Relaxed surfaces of TlCrReO8 (P-3)

Miller indices refer to the conventional cell with roughly a = 5.5 Å, c = 13.6 Å. A slab's termination, or an adsorbate's site, needn't be the most stable one. Unless it was free, the lattice is the bulk crystal's, which may come from another functional.

A (0001) slab (2 Cr, 16 O, 2 Re and 2 Tl atoms), relaxed in r2SCAN+rVV10:
22
Lattice="5.4136 0 0 -2.7068 4.6883 0 0 0 28.2269" pbc="T T F"
O 2.707 1.563 7.266
Cr 2.707 1.563 8.825
O 3.492 0.192 9.382
O 1.128 1.568 9.382
O 3.501 2.928 9.382
Tl 0 0 10.322
O -0.59 1.59 11.901
O 1.625 3.382 11.901
O -1.035 4.404 11.901
Re 0 3.126 12.462
O 2.707 1.563 14.064
O 0 3.126 14.163
Re 2.707 1.563 15.765
O 3.742 0.284 16.325
O 1.082 1.306 16.325
O 3.297 3.098 16.325
Tl 0 0 17.905
O -0.794 1.761 18.845
O 1.579 3.12 18.845
O -0.785 4.496 18.845
Cr 0 3.126 19.402
O 0 3.126 20.961

A (0001) slab (2 Cr, 16 O, 2 Re and 2 Tl atoms), relaxed in r2SCAN+rVV10:
22
Lattice="5.4136 0 0 -2.7068 4.6883 0 0 0 28.5134" pbc="T T F"
O 2.707 1.563 7.287
Re 2.707 1.563 8.976
O 3.708 0.245 9.523
O 1.065 1.355 9.523
O 3.347 3.089 9.523
Tl 0 0 11.082
O -0.786 1.76 12.028
O 1.576 3.128 12.028
O -0.79 4.489 12.028
Cr 0 3.126 12.589
O 0 3.126 14.154
O 2.707 1.563 14.36
Cr 2.707 1.563 15.925
O 3.497 0.199 16.485
O 1.131 1.56 16.485
O 3.492 2.929 16.485
Tl 0 0 17.432
O -0.641 1.6 18.99
O 1.642 3.334 18.99
O -1.001 4.443 18.99
Re 0 3.126 19.537
O 0 3.126 21.227

A (0001) slab (4 Cr, 32 O, 4 Re and 4 Tl atoms), relaxed in r2SCAN+rVV10 with the first 24 atoms held:
44
Lattice="5.4136 0 0 -2.7068 4.6883 0 0 0 42.1165" pbc="T T F"
O 2.707 1.563 14.062
O 0 3.126 14.165
Re 2.707 1.563 15.762
O 3.74 0.283 16.323
O 1.082 1.308 16.323
O 3.299 3.098 16.323
Tl 0 0 17.9
O -0.786 1.761 18.84
O 1.575 3.127 18.84
O -0.788 4.489 18.84
Cr 0 3.126 19.401
O 0 3.126 20.967
O 2.707 1.563 21.15
Cr 2.707 1.563 22.715
O 3.495 0.2 23.277
O 1.132 1.561 23.277
O 3.493 2.927 23.277
Tl 0 0 24.217
O -0.592 1.591 25.794
O 1.625 3.38 25.794
O -1.033 4.406 25.794
Re 0 3.126 26.354
O 2.707 1.563 27.951
O 0 3.126 28.055
O 2.707 1.563 7.267
Cr 2.707 1.563 8.826
O 3.492 0.192 9.383
O 1.128 1.568 9.383
O 3.501 2.928 9.383
Tl 0 0 10.323
O -0.59 1.59 11.903
O 1.625 3.382 11.903
O -1.035 4.404 11.903
Re 0 3.126 12.464
Re 2.707 1.563 29.652
O 3.742 0.284 30.214
O 1.082 1.306 30.214
O 3.297 3.098 30.214
Tl 0 0 31.793
O -0.794 1.761 32.733
O 1.579 3.12 32.733
O -0.785 4.496 32.733
Cr 0 3.126 33.291
O 0 3.126 34.849
